Relaxed structures: Cmc21 SrBi2Ta2O9(100) on I4/mmm Sr3Ti2O7(001)

1 cell of SrBi2Ta2O9(100) on 2 of Sr3Ti2O7(001), with [010] along [1-10]; the film is strained by −0.1% and −0.4% in the plane and +0.4% along its normal. The learned potential PET-MAD placed the film on the substrate, for up to three pairs of terminations. DFT then relaxed up to 6 Å on each side of the interface, with the rest of the substrate held and the rest of the film rigid, and the same atoms of each slab alone.

The strained slab of Cmc21 SrBi2Ta2O9(100) alone (8 Bi, 36 O, 4 Sr and 8 Ta atoms), relaxed in r2SCAN+rVV10:
56
Lattice="3.896 3.896 0 -3.896 3.896 0 0 0 38.4" pbc="T T F"
O 2.475 4.309 6.705
O 0.042 5.772 6.708
Bi 2.352 2.597 7.787
Bi 1.759 5.898 7.783
O 0.813 4.432 9.113
O -0.078 7.447 9.111
O 0.434 2.062 10.845
O -1.599 3.924 10.832
Ta -3.585 4.003 10.904
Ta 0.355 4.049 10.907
O 2.305 4.066 11.377
O 0.292 5.95 11.37
Sr -1.64 2.115 12.99
O 0.205 3.834 12.989
O -3.357 4.136 12.989
Sr -1.649 6.002 12.99
O 2.309 4.12 14.702
O 0.227 5.944 14.715
O 0.532 2.053 15.085
O -1.593 3.811 15.103
Ta -3.567 4.022 15.097
Ta 0.344 4.036 15.1
O 0.639 4.209 16.948
O 0.133 7.638 16.95
Bi 2.211 2.43 17.941
Bi -1.912 2.203 17.961
O 0.263 2.25 19.169
O -1.755 4.118 19.172
O 2.212 4.197 19.23
O 0.194 6.067 19.229
Bi 0.035 4.148 20.441
Bi 0.258 0.484 20.461
O -1.305 2.259 21.451
O -1.817 5.692 21.45
Ta -1.604 2.088 23.3
O 2.482 4.002 23.316
O 0.356 5.76 23.295
Ta -1.619 5.97 23.303
O 0.361 2.172 23.697
O -1.721 3.996 23.683
O -1.744 1.886 25.41
Sr -3.597 4.053 25.411
Sr 0.307 4.063 25.411
O -1.409 6.084 25.41
O 0.357 2.119 27.025
O -1.659 4.001 27.031
Ta -1.593 2.1 27.491
O 2.389 4.007 27.546
Ta -1.635 5.952 27.493
O 0.351 5.861 27.56
O -1.151 2.483 29.29
O -2.022 5.517 29.292
Bi 0.417 0.656 30.603
Bi -0.192 3.942 30.606
O 0.532 2.366 31.702
O -1.907 3.819 31.698
